Relaxed surfaces of NaLi4 (I4/mmm)

Miller indices refer to the conventional cell with roughly a = 3.5 Å, c = 18.4 Å. A slab's termination, or an adsorbate's site, needn't be the most stable one. Unless it was free, the lattice is the bulk crystal's, which may come from another functional.

A (001) slab with H added as an adsorbate (1 H, 8 Li and 2 Na atoms), relaxed in RPBE with the first 6 atoms held:
11
Lattice="3.5125 3.5125 0 -3.5125 3.5125 0 0 0 22.3844" pbc="T T F"
Na 0 0 6.241
Na 0 3.512 6.241
Li -1.756 1.756 8.56
Li 1.756 1.756 8.56
Li 0 0 10.304
Li 0 3.512 10.304
Li -1.701 1.756 11.822
Li 1.599 1.756 12.26
Li -0.208 3.754 13.729
Li -0.208 6.784 13.729
H -1.206 5.269 14.027

A (001) slab with H added as an adsorbate (1 H, 8 Li and 2 Na atoms), relaxed in RPBE with the first 6 atoms held:
11
Lattice="3.5125 3.5125 0 -3.5125 3.5125 0 0 0 22.3844" pbc="T T F"
Na 0 0 6.241
Na 0 3.512 6.241
Li -1.756 1.756 8.56
Li 1.756 1.756 8.56
Li 0 0 10.304
Li 0 3.512 10.304
Li -1.725 1.787 11.793
Li 1.682 1.682 12.246
Li 3.292 3.292 13.709
Li 0.048 3.561 13.76
H 1.992 1.992 14.065

A (001) slab with H added as an adsorbate (1 H, 8 Li and 2 Na atoms), relaxed in RPBE with the first 6 atoms held:
11
Lattice="3.5125 3.5125 0 -3.5125 3.5125 0 0 0 22.3844" pbc="T T F"
Na 0 0 6.241
Na 0 3.512 6.241
Li -1.756 1.756 8.56
Li 1.756 1.756 8.56
Li 0 0 10.304
Li 0 3.512 10.304
Li -1.756 1.756 11.797
Li 1.756 1.756 12.236
Li 0 0 13.777
Li 0 3.512 13.777
H 1.756 1.756 14.101

A (001) slab with N added as an adsorbate (8 Li, 1 N and 2 Na atoms), relaxed in RPBE with the first 6 atoms held:
11
Lattice="3.5125 3.5125 0 -3.5125 3.5125 0 0 0 22.3844" pbc="T T F"
Na 0 0 6.241
Na 0 3.512 6.241
Li -1.756 1.756 8.56
Li 1.756 1.756 8.56
Li 0 0 10.304
Li 0 3.512 10.304
Li 1.849 1.849 12.031
Li 1.752 5.265 12.003
N 2.532 2.532 13.597
Li 0.332 0.332 13.967
Li 0.497 4.01 13.969

A (001) slab with N added as an adsorbate (8 Li, 1 N and 2 Na atoms), relaxed in RPBE with the first 6 atoms held:
11
Lattice="3.5125 3.5125 0 -3.5125 3.5125 0 0 0 22.3844" pbc="T T F"
Na 0 0 6.241
Na 0 3.512 6.241
Li -1.756 1.756 8.56
Li 1.756 1.756 8.56
Li 0 0 10.304
Li 0 3.512 10.304
Li -1.756 1.756 12.069
Li 1.756 1.756 12.206
N 1.756 1.756 14.057
Li 0 0 14.207
Li 0 3.512 14.207

A (001) slab with N added as an adsorbate (8 Li, 1 N and 2 Na atoms), relaxed in RPBE with the first 6 atoms held:
11
Lattice="3.5125 3.5125 0 -3.5125 3.5125 0 0 0 22.3844" pbc="T T F"
Na 0 0 6.241
Na 0 3.512 6.241
Li -1.756 1.756 8.56
Li 1.756 1.756 8.56
Li 0 0 10.304
Li 0 3.512 10.304
Li -1.668 5.288 12.126
Li 0.228 3.837 13.761
Li 0.231 6.735 13.756
N -1.067 5.287 13.876
Li -1.586 5.293 15.614

A (001) slab with N added as an adsorbate (8 Li, 1 N and 2 Na atoms), relaxed in RPBE with the first 6 atoms held:
11
Lattice="3.5125 3.5125 0 -3.5125 3.5125 0 0 0 22.3844" pbc="T T F"
Na 0 0 6.241
Na 0 3.512 6.241
Li -1.756 1.756 8.56
Li 1.756 1.756 8.56
Li 0 0 10.304
Li 0 3.512 10.304
Li -1.644 1.756 11.624
Li 1.644 1.756 11.624
N 0 5.269 11.64
Li 0 3.863 12.97
Li 0 6.674 12.97

A (001) slab (8 Li and 2 Na atoms), relaxed in RPBE with the first 6 atoms held:
10
Lattice="3.5125 3.5125 0 -3.5125 3.5125 0 0 0 22.3844" pbc="T T F"
Na 0 0 6.241
Na 0 3.512 6.241
Li -1.756 1.756 8.56
Li 1.756 1.756 8.56
Li 0 0 10.304
Li 0 3.512 10.304
Li 1.752 1.752 12.016
Li 1.753 5.266 12.012
Li -0.006 3.506 13.844
Li 3.509 3.509 13.84
